Relaxed structures: HfPdCuIn

In HfPdCuIn, one Pd atom in 8 was replaced by Mn, Ni or Au. All runs used one cell of 32 atoms, in which the atoms and the lattice relaxed.

HfPdCuIn (F-43m), relaxed in HSE06:
{"group": "F-43m", "cell": {"a": 6.477}, "sites": [["Cu", "4c", 0.25, 0.25, 0.25], ["Hf", "4a", 0, 0, 0], ["In", "4b", 0, 0, 0.5], ["Pd", "4d", 0.25, 0.25, 0.75]]}

Mn substituting for Pd in HfPdCuIn (F-43m), 1 in 8, spin-polarized, relaxed in r2SCAN:
{"group": "F-43m", "cell": {"a": 12.917}, "sites": [["Cu", "4a", 0, 0, 0], ["Cu", "4b", 0, 0, 0.5], ["Cu", "24g", 0.0038, 0.25, 0.75], ["Hf", "16e", 0.1235, 0.1235, 0.6235], ["Hf", "16e", 0.1251, 0.1251, 0.1251], ["In", "16e", 0.1254, 0.1254, 0.3746], ["In", "16e", 0.1261, 0.1261, 0.8739], ["Mn", "4d", 0.25, 0.25, 0.75], ["Pd", "4c", 0.25, 0.25, 0.25], ["Pd", "24f", 0, 0, 0.2485]]}

Mn substituting for Pd in HfPdCuIn (F-43m), 1 in 8, spin-polarized, relaxed in PBEsol:
{"group": "F-43m", "cell": {"a": 12.809}, "sites": [["Cu", "4a", 0, 0, 0], ["Cu", "4b", 0, 0, 0.5], ["Cu", "24g", 0.0017, 0.25, 0.75], ["Hf", "16e", 0.1248, 0.1248, 0.1248], ["Hf", "16e", 0.1272, 0.1272, 0.6272], ["In", "16e", 0.1247, 0.1247, 0.3753], ["In", "16e", 0.1273, 0.1273, 0.8727], ["Mn", "4d", 0.25, 0.25, 0.75], ["Pd", "4c", 0.25, 0.25, 0.25], ["Pd", "24f", 0, 0, 0.2484]]}

Mn substituting for Pd in HfPdCuIn (F-43m), 1 in 8, spin-polarized, relaxed in HSE06 (doubtful):
{"group": "F-43m", "cell": {"a": 12.983}, "sites": [["Cu", "4a", 0, 0, 0], ["Cu", "4b", 0, 0, 0.5], ["Cu", "24g", 0.0055, 0.25, 0.75], ["Hf", "16e", 0.1213, 0.1213, 0.6213], ["Hf", "16e", 0.1255, 0.1255, 0.1255], ["In", "16e", 0.1243, 0.1243, 0.8757], ["In", "16e", 0.126, 0.126, 0.374], ["Mn", "4d", 0.25, 0.25, 0.75], ["Pd", "4c", 0.25, 0.25, 0.25], ["Pd", "24f", 0, 0, 0.2488]]}

Ni substituting for Pd in HfPdCuIn (F-43m), 1 in 8, relaxed in r2SCAN:
{"group": "F-43m", "cell": {"a": 12.873}, "sites": [["Cu", "4a", 0, 0, 0], ["Cu", "4b", 0, 0, 0.5], ["Cu", "24g", 0.002, 0.25, 0.25], ["Hf", "16e", 0.1247, 0.1247, 0.1247], ["Hf", "16e", 0.1281, 0.1281, 0.6281], ["In", "16e", 0.1242, 0.1242, 0.3758], ["In", "16e", 0.1274, 0.1274, 0.8726], ["Ni", "4d", 0.25, 0.25, 0.75], ["Pd", "4c", 0.25, 0.25, 0.25], ["Pd", "24f", 0, 0, 0.2492]]}

Ni substituting for Pd in HfPdCuIn (F-43m), 1 in 8, relaxed in PBEsol:
{"group": "F-43m", "cell": {"a": 12.799}, "sites": [["Cu", "4a", 0, 0, 0], ["Cu", "4b", 0, 0, 0.5], ["Cu", "24g", 0.0021, 0.25, 0.25], ["Hf", "16e", 0.1247, 0.1247, 0.1247], ["Hf", "16e", 0.128, 0.128, 0.628], ["In", "16e", 0.1242, 0.1242, 0.3758], ["In", "16e", 0.1274, 0.1274, 0.8726], ["Ni", "4d", 0.25, 0.25, 0.75], ["Pd", "4c", 0.25, 0.25, 0.25], ["Pd", "24f", 0, 0, 0.2494]]}

Ni substituting for Pd in HfPdCuIn (F-43m), 1 in 8, relaxed in HSE06:
{"group": "F-43m", "cell": {"a": 12.913}, "sites": [["Cu", "4a", 0, 0, 0], ["Cu", "4b", 0, 0, 0.5], ["Cu", "24g", 0.002, 0.25, 0.25], ["Hf", "16e", 0.1247, 0.1247, 0.1247], ["Hf", "16e", 0.1279, 0.1279, 0.6279], ["In", "16e", 0.1243, 0.1243, 0.3757], ["In", "16e", 0.1275, 0.1275, 0.8725], ["Ni", "4d", 0.25, 0.25, 0.75], ["Pd", "4c", 0.25, 0.25, 0.25], ["Pd", "24f", 0, 0, 0.2493]]}

Au substituting for Pd in HfPdCuIn (F-43m), 1 in 8, relaxed in r2SCAN:
{"group": "F-43m", "cell": {"a": 12.942}, "sites": [["Au", "4d", 0.25, 0.25, 0.75], ["Cu", "4a", 0, 0, 0], ["Cu", "4b", 0, 0, 0.5], ["Cu", "24g", 0.0022, 0.25, 0.25], ["Hf", "16e", 0.124, 0.124, 0.624], ["Hf", "16e", 0.125, 0.125, 0.125], ["In", "16e", 0.1234, 0.1234, 0.8766], ["In", "16e", 0.1251, 0.1251, 0.3749], ["Pd", "4c", 0.25, 0.25, 0.25], ["Pd", "24f", 0, 0, 0.2504]]}

Au substituting for Pd in HfPdCuIn (F-43m), 1 in 8, relaxed in PBEsol:
{"group": "F-43m", "cell": {"a": 12.866}, "sites": [["Au", "4d", 0.25, 0.25, 0.75], ["Cu", "4a", 0, 0, 0], ["Cu", "4b", 0, 0, 0.5], ["Cu", "24g", 0.0019, 0.25, 0.25], ["Hf", "16e", 0.1239, 0.1239, 0.6239], ["Hf", "16e", 0.125, 0.125, 0.125], ["In", "16e", 0.1234, 0.1234, 0.8766], ["In", "16e", 0.1251, 0.1251, 0.3749], ["Pd", "4c", 0.25, 0.25, 0.25], ["Pd", "24f", 0, 0, 0.2504]]}

Au substituting for Pd in HfPdCuIn (F-43m), 1 in 8, relaxed in HSE06:
{"group": "F-43m", "cell": {"a": 12.98}, "sites": [["Au", "4d", 0.25, 0.25, 0.75], ["Cu", "4a", 0, 0, 0], ["Cu", "4b", 0, 0, 0.5], ["Cu", "24g", 0.0017, 0.25, 0.25], ["Hf", "16e", 0.1238, 0.1238, 0.6238], ["Hf", "16e", 0.1252, 0.1252, 0.1252], ["In", "16e", 0.1234, 0.1234, 0.8766], ["In", "16e", 0.1251, 0.1251, 0.3749], ["Pd", "4c", 0.25, 0.25, 0.25], ["Pd", "24f", 0, 0, 0.2503]]}
